Relaxed structures from a DFT study of SiH3SiH adsorbed on Si-terminated NiSi2(111)

They can include metastable forms and reference structures, such as a clean host or a free molecule. Learned potentials proposed many of the starting structures, and made any amorphous part.

A slab (H4Ni36Si74), relaxed in rev-vdW-DF2 with the first 54 atoms held:
114
Lattice="11.5344 0 0 -5.7672 9.9891 0 0 0 27.5" pbc="T T F"
Si 0 2.22 6
Si 3.845 2.22 6
Si 7.69 2.22 6
Si -1.922 5.55 6
Si 1.922 5.55 6
Si 5.767 5.55 6
Si -3.845 8.879 6
Si 0 8.879 6
Si 3.845 8.879 6
Ni 1.922 1.11 6.785
Ni 5.767 1.11 6.785
Ni 9.612 1.11 6.785
Ni 0 4.44 6.785
Ni 3.845 4.44 6.785
Ni 7.69 4.44 6.785
Ni -1.922 7.769 6.785
Ni 1.922 7.769 6.785
Ni 5.767 7.769 6.785
Si 0 0 7.57
Si 3.845 0 7.57
Si 7.69 0 7.57
Si -1.922 3.33 7.57
Si 1.922 3.33 7.57
Si 5.767 3.33 7.57
Si -3.845 6.659 7.57
Si 0 6.659 7.57
Si 3.845 6.659 7.57
Si 1.922 1.11 9.139
Si 5.767 1.11 9.139
Si 9.612 1.11 9.139
Si 0 4.44 9.139
Si 3.845 4.44 9.139
Si 7.69 4.44 9.139
Si -1.922 7.769 9.139
Si 1.922 7.769 9.139
Si 5.767 7.769 9.139
Ni 0 0 9.924
Ni 3.845 0 9.924
Ni 7.69 0 9.924
Ni -1.922 3.33 9.924
Ni 1.922 3.33 9.924
Ni 5.767 3.33 9.924
Ni -3.845 6.659 9.924
Ni 0 6.659 9.924
Ni 3.845 6.659 9.924
Si 0 2.22 10.709
Si 3.845 2.22 10.709
Si 7.69 2.22 10.709
Si -1.922 5.55 10.709
Si 1.922 5.55 10.709
Si 5.767 5.55 10.709
Si -3.845 8.879 10.709
Si 0 8.879 10.709
Si 3.845 8.879 10.709
Si -1.89 3.311 12.274
Si 1.955 3.308 12.273
Si 5.798 3.312 12.276
Si -3.815 6.644 12.276
Si 0.032 6.64 12.269
Si 3.88 6.642 12.272
Si -5.731 9.968 12.268
Si -1.894 9.97 12.276
Si 1.955 9.97 12.274
Ni 0.035 2.193 13.053
Ni 3.875 2.197 13.073
Ni 7.723 2.201 13.061
Ni -1.887 5.534 13.058
Ni 1.956 5.53 13.054
Ni 5.802 5.534 13.073
Ni -3.811 8.86 13.078
Ni 0.031 8.856 13.058
Ni 3.886 8.862 13.053
Si 5.806 1.081 13.848
Si 0.037 4.414 13.839
Si 3.88 4.419 13.834
Si 7.734 4.42 13.848
Si 1.963 7.749 13.84
Si 1.958 1.088 13.87
Si 9.651 1.087 13.854
Si -1.884 7.747 13.863
Si 5.804 7.749 13.87
Si 0.036 2.162 15.431
Si 7.743 2.189 15.438
Si -1.845 5.514 15.44
Si 1.975 5.518 15.425
Si 0.07 8.829 15.441
Si 3.913 8.876 15.431
Si 3.885 2.182 15.461
Si 5.819 5.532 15.461
Si -3.786 8.845 15.463
Ni 5.821 1.063 16.148
Ni 0.072 4.382 16.131
Ni 3.902 4.406 16.134
Ni 7.757 4.416 16.148
Ni 2.008 7.734 16.132
Ni 1.971 1.07 16.183
Ni 9.65 1.087 16.167
Ni -1.851 7.728 16.168
Ni 5.826 7.746 16.184
Si -1.849 3.309 16.881
Si 5.859 3.276 16.882
Si -3.779 6.628 16.897
Si 0.084 6.61 16.918
Si -1.863 9.947 16.898
Si 1.977 9.935 16.881
Si -5.725 9.964 16.917
Si 1.974 3.268 16.969
Si 3.924 6.643 16.971
Si 3.303 4.747 18.413
H 2.062 5.468 18.882
H 4.795 2.454 20.041
Si 4.665 3.938 20.141
H 6.017 4.566 20.074
H 4.022 4.288 21.444

A slab (H4Ni36Si74), relaxed in rev-vdW-DF2 with the first 54 atoms held:
114
Lattice="11.5344 0 0 -5.7672 9.9891 0 0 0 27.5" pbc="T T F"
Si 0 2.22 6
Si 3.845 2.22 6
Si 7.69 2.22 6
Si -1.922 5.55 6
Si 1.922 5.55 6
Si 5.767 5.55 6
Si -3.845 8.879 6
Si 0 8.879 6
Si 3.845 8.879 6
Ni 1.922 1.11 6.785
Ni 5.767 1.11 6.785
Ni 9.612 1.11 6.785
Ni 0 4.44 6.785
Ni 3.845 4.44 6.785
Ni 7.69 4.44 6.785
Ni -1.922 7.769 6.785
Ni 1.922 7.769 6.785
Ni 5.767 7.769 6.785
Si 0 0 7.57
Si 3.845 0 7.57
Si 7.69 0 7.57
Si -1.922 3.33 7.57
Si 1.922 3.33 7.57
Si 5.767 3.33 7.57
Si -3.845 6.659 7.57
Si 0 6.659 7.57
Si 3.845 6.659 7.57
Si 1.922 1.11 9.139
Si 5.767 1.11 9.139
Si 9.612 1.11 9.139
Si 0 4.44 9.139
Si 3.845 4.44 9.139
Si 7.69 4.44 9.139
Si -1.922 7.769 9.139
Si 1.922 7.769 9.139
Si 5.767 7.769 9.139
Ni 0 0 9.924
Ni 3.845 0 9.924
Ni 7.69 0 9.924
Ni -1.922 3.33 9.924
Ni 1.922 3.33 9.924
Ni 5.767 3.33 9.924
Ni -3.845 6.659 9.924
Ni 0 6.659 9.924
Ni 3.845 6.659 9.924
Si 0 2.22 10.709
Si 3.845 2.22 10.709
Si 7.69 2.22 10.709
Si -1.922 5.55 10.709
Si 1.922 5.55 10.709
Si 5.767 5.55 10.709
Si -3.845 8.879 10.709
Si 0 8.879 10.709
Si 3.845 8.879 10.709
Si -1.892 3.311 12.269
Si 1.956 3.315 12.277
Si 5.793 3.313 12.272
Si -3.814 6.64 12.272
Si 0.036 6.64 12.278
Si 3.875 6.639 12.267
Si -5.737 9.97 12.273
Si -1.89 9.97 12.277
Si 1.953 9.965 12.272
Ni 0.031 2.204 13.057
Ni 3.877 2.203 13.074
Ni 7.721 2.199 13.051
Ni -1.888 5.525 13.058
Ni 1.961 5.532 13.081
Ni 5.795 5.533 13.053
Ni -3.812 8.858 13.059
Ni 0.037 8.857 13.074
Ni 3.878 8.852 13.053
Si 5.802 1.088 13.83
Si 9.645 1.084 13.836
Si 7.721 4.417 13.839
Si 1.951 1.087 13.852
Si 0.034 4.418 13.859
Si 3.884 4.418 13.877
Si -1.89 7.741 13.851
Si 5.8 7.745 13.855
Si 1.96 7.75 13.875
Si 0.032 2.184 15.439
Si 7.741 2.186 15.419
Si -1.883 5.5 15.439
Si 5.809 5.547 15.43
Si -3.789 8.848 15.435
Si 3.918 8.821 15.432
Si 3.901 2.202 15.464
Si 1.977 5.518 15.467
Si 0.069 8.839 15.464
Ni 5.817 1.074 16.125
Ni 9.646 1.053 16.128
Ni 7.713 4.401 16.129
Ni 1.962 1.089 16.154
Ni 0.042 4.4 16.162
Ni 3.904 4.415 16.193
Ni -1.866 7.718 16.152
Ni 1.987 7.736 16.191
Ni 5.843 7.748 16.168
Si -1.896 3.283 16.894
Si 1.966 3.302 16.898
Si -3.794 6.6 16.885
Si 0.052 6.617 16.901
Si 3.913 6.636 16.922
Si -1.918 9.929 16.876
Si -5.739 9.968 16.884
Si 5.809 3.302 16.98
Si 1.972 9.945 16.979
Si 6.405 1.415 18.439
H 5.349 0.798 19.31
H 9.368 1.737 19.733
H 8.121 3.844 19.754
Si 8.022 2.362 19.891
H 7.485 2.029 21.249

A slab (H4Ni36Si74), relaxed in rev-vdW-DF2 with the first 54 atoms held:
114
Lattice="11.5344 0 0 -5.7672 9.9891 0 0 0 27.5" pbc="T T F"
Si 0 2.22 6
Si 3.845 2.22 6
Si 7.69 2.22 6
Si -1.922 5.55 6
Si 1.922 5.55 6
Si 5.767 5.55 6
Si -3.845 8.879 6
Si 0 8.879 6
Si 3.845 8.879 6
Ni 1.922 1.11 6.785
Ni 5.767 1.11 6.785
Ni 9.612 1.11 6.785
Ni 0 4.44 6.785
Ni 3.845 4.44 6.785
Ni 7.69 4.44 6.785
Ni -1.922 7.769 6.785
Ni 1.922 7.769 6.785
Ni 5.767 7.769 6.785
Si 0 0 7.57
Si 3.845 0 7.57
Si 7.69 0 7.57
Si -1.922 3.33 7.57
Si 1.922 3.33 7.57
Si 5.767 3.33 7.57
Si -3.845 6.659 7.57
Si 0 6.659 7.57
Si 3.845 6.659 7.57
Si 1.922 1.11 9.139
Si 5.767 1.11 9.139
Si 9.612 1.11 9.139
Si 0 4.44 9.139
Si 3.845 4.44 9.139
Si 7.69 4.44 9.139
Si -1.922 7.769 9.139
Si 1.922 7.769 9.139
Si 5.767 7.769 9.139
Ni 0 0 9.924
Ni 3.845 0 9.924
Ni 7.69 0 9.924
Ni -1.922 3.33 9.924
Ni 1.922 3.33 9.924
Ni 5.767 3.33 9.924
Ni -3.845 6.659 9.924
Ni 0 6.659 9.924
Ni 3.845 6.659 9.924
Si 0 2.22 10.709
Si 3.845 2.22 10.709
Si 7.69 2.22 10.709
Si -1.922 5.55 10.709
Si 1.922 5.55 10.709
Si 5.767 5.55 10.709
Si -3.845 8.879 10.709
Si 0 8.879 10.709
Si 3.845 8.879 10.709
Si -1.889 3.311 12.277
Si 1.954 3.305 12.272
Si 5.798 3.31 12.273
Si -3.81 6.645 12.277
Si 0.026 6.643 12.272
Si 3.876 6.64 12.27
Si -5.731 9.969 12.277
Si -1.892 9.969 12.267
Si 1.954 9.969 12.272
Ni 0.037 2.196 13.074
Ni 3.879 2.192 13.054
Ni 7.723 2.199 13.059
Ni -1.89 5.532 13.074
Ni 1.955 5.528 13.052
Ni 5.799 5.533 13.057
Ni -3.805 8.861 13.08
Ni 0.029 8.863 13.053
Ni 3.88 8.855 13.058
Si 0.035 4.417 13.83
Si 3.878 4.413 13.838
Si 1.954 7.746 13.84
Si 1.961 1.091 13.875
Si 5.801 1.085 13.855
Si 9.645 1.082 13.851
Si 7.719 4.417 13.852
Si -1.882 7.747 13.876
Si 5.802 7.747 13.859
Si 3.919 2.161 15.433
Si 7.747 2.188 15.434
Si 1.975 5.515 15.42
Si 5.8 5.513 15.44
Si 3.886 8.829 15.439
Si 0.043 8.875 15.431
Si 0.07 2.178 15.464
Si -1.865 5.531 15.464
Si -3.788 8.847 15.466
Ni 0.05 4.402 16.125
Ni 3.879 4.381 16.13
Ni 1.947 7.729 16.131
Ni 1.988 1.075 16.19
Ni 5.844 1.088 16.168
Ni 9.669 1.058 16.152
Ni 7.73 4.417 16.154
Ni -1.862 7.744 16.192
Ni 5.812 7.729 16.161
Si 5.797 3.308 16.885
Si 9.617 3.268 16.876
Si -3.8 6.631 16.898
Si 3.875 6.613 16.893
Si -5.714 9.946 16.901
Si 1.974 9.93 16.885
Si -1.853 9.965 16.922
Si 1.973 3.284 16.978
Si 0.042 6.631 16.98
Si 0.634 4.742 18.439
H -0.423 4.134 19.312
H 3.598 5.027 19.747
H 2.382 7.152 19.748
Si 2.26 5.672 19.892
H 1.711 5.356 21.25

A slab (H4Ni36Si74), relaxed in rev-vdW-DF2 with the first 54 atoms held:
114
Lattice="11.5344 0 0 -5.7672 9.9891 0 0 0 27.5" pbc="T T F"
Si 0 2.22 6
Si 3.845 2.22 6
Si 7.69 2.22 6
Si -1.922 5.55 6
Si 1.922 5.55 6
Si 5.767 5.55 6
Si -3.845 8.879 6
Si 0 8.879 6
Si 3.845 8.879 6
Ni 1.922 1.11 6.785
Ni 5.767 1.11 6.785
Ni 9.612 1.11 6.785
Ni 0 4.44 6.785
Ni 3.845 4.44 6.785
Ni 7.69 4.44 6.785
Ni -1.922 7.769 6.785
Ni 1.922 7.769 6.785
Ni 5.767 7.769 6.785
Si 0 0 7.57
Si 3.845 0 7.57
Si 7.69 0 7.57
Si -1.922 3.33 7.57
Si 1.922 3.33 7.57
Si 5.767 3.33 7.57
Si -3.845 6.659 7.57
Si 0 6.659 7.57
Si 3.845 6.659 7.57
Si 1.922 1.11 9.139
Si 5.767 1.11 9.139
Si 9.612 1.11 9.139
Si 0 4.44 9.139
Si 3.845 4.44 9.139
Si 7.69 4.44 9.139
Si -1.922 7.769 9.139
Si 1.922 7.769 9.139
Si 5.767 7.769 9.139
Ni 0 0 9.924
Ni 3.845 0 9.924
Ni 7.69 0 9.924
Ni -1.922 3.33 9.924
Ni 1.922 3.33 9.924
Ni 5.767 3.33 9.924
Ni -3.845 6.659 9.924
Ni 0 6.659 9.924
Ni 3.845 6.659 9.924
Si 0 2.22 10.709
Si 3.845 2.22 10.709
Si 7.69 2.22 10.709
Si -1.922 5.55 10.709
Si 1.922 5.55 10.709
Si 5.767 5.55 10.709
Si -3.845 8.879 10.709
Si 0 8.879 10.709
Si 3.845 8.879 10.709
Si -1.892 3.315 12.276
Si 1.955 3.311 12.269
Si 5.803 3.312 12.273
Si -3.809 6.638 12.268
Si 0.028 6.641 12.276
Si 3.878 6.64 12.274
Si -5.735 9.97 12.274
Si -1.89 9.967 12.272
Si 1.953 9.971 12.276
Ni 0.036 2.204 13.058
Ni 3.878 2.2 13.054
Ni 7.724 2.204 13.073
Ni -1.889 5.53 13.078
Ni 1.954 5.526 13.058
Ni 5.808 5.532 13.053
Ni -3.809 8.852 13.053
Ni 0.031 8.857 13.073
Ni 3.878 8.86 13.061
Si 1.96 1.084 13.839
Si 5.803 1.089 13.834
Si 9.656 1.09 13.849
Si 3.886 4.42 13.84
Si 1.962 7.741 13.848
Si 0.039 4.417 13.863
Si 7.726 4.42 13.87
Si -1.887 7.747 13.87
Si 5.806 7.747 13.854
Si 0.078 2.184 15.44
Si 3.898 2.189 15.425
Si 1.992 5.5 15.44
Si 5.836 5.546 15.431
Si -3.808 8.821 15.431
Si 3.898 8.848 15.438
Si 7.742 2.202 15.461
Si -1.863 5.516 15.462
Si 0.041 8.842 15.461
Ni 1.995 1.052 16.131
Ni 5.824 1.077 16.133
Ni 9.68 1.087 16.149
Ni 3.931 4.405 16.132
Ni 1.976 7.722 16.148
Ni 0.072 4.398 16.168
Ni 7.748 4.416 16.183
Ni -1.874 7.73 16.183
Ni 5.805 7.747 16.167
Si -1.856 3.299 16.896
Si 2.007 3.281 16.918
Si -3.802 6.634 16.917
Si 0.06 6.618 16.898
Si 3.899 6.606 16.881
Si 2.015 9.936 16.884
Si -5.694 9.968 16.881
Si 5.847 3.313 16.969
Si -1.87 9.928 16.969
Si 5.227 1.417 18.414
H 3.988 2.139 18.886
H 0.947 9.114 20.05
Si 6.588 0.609 20.142
H 7.942 1.233 20.076
H 5.944 0.968 21.443
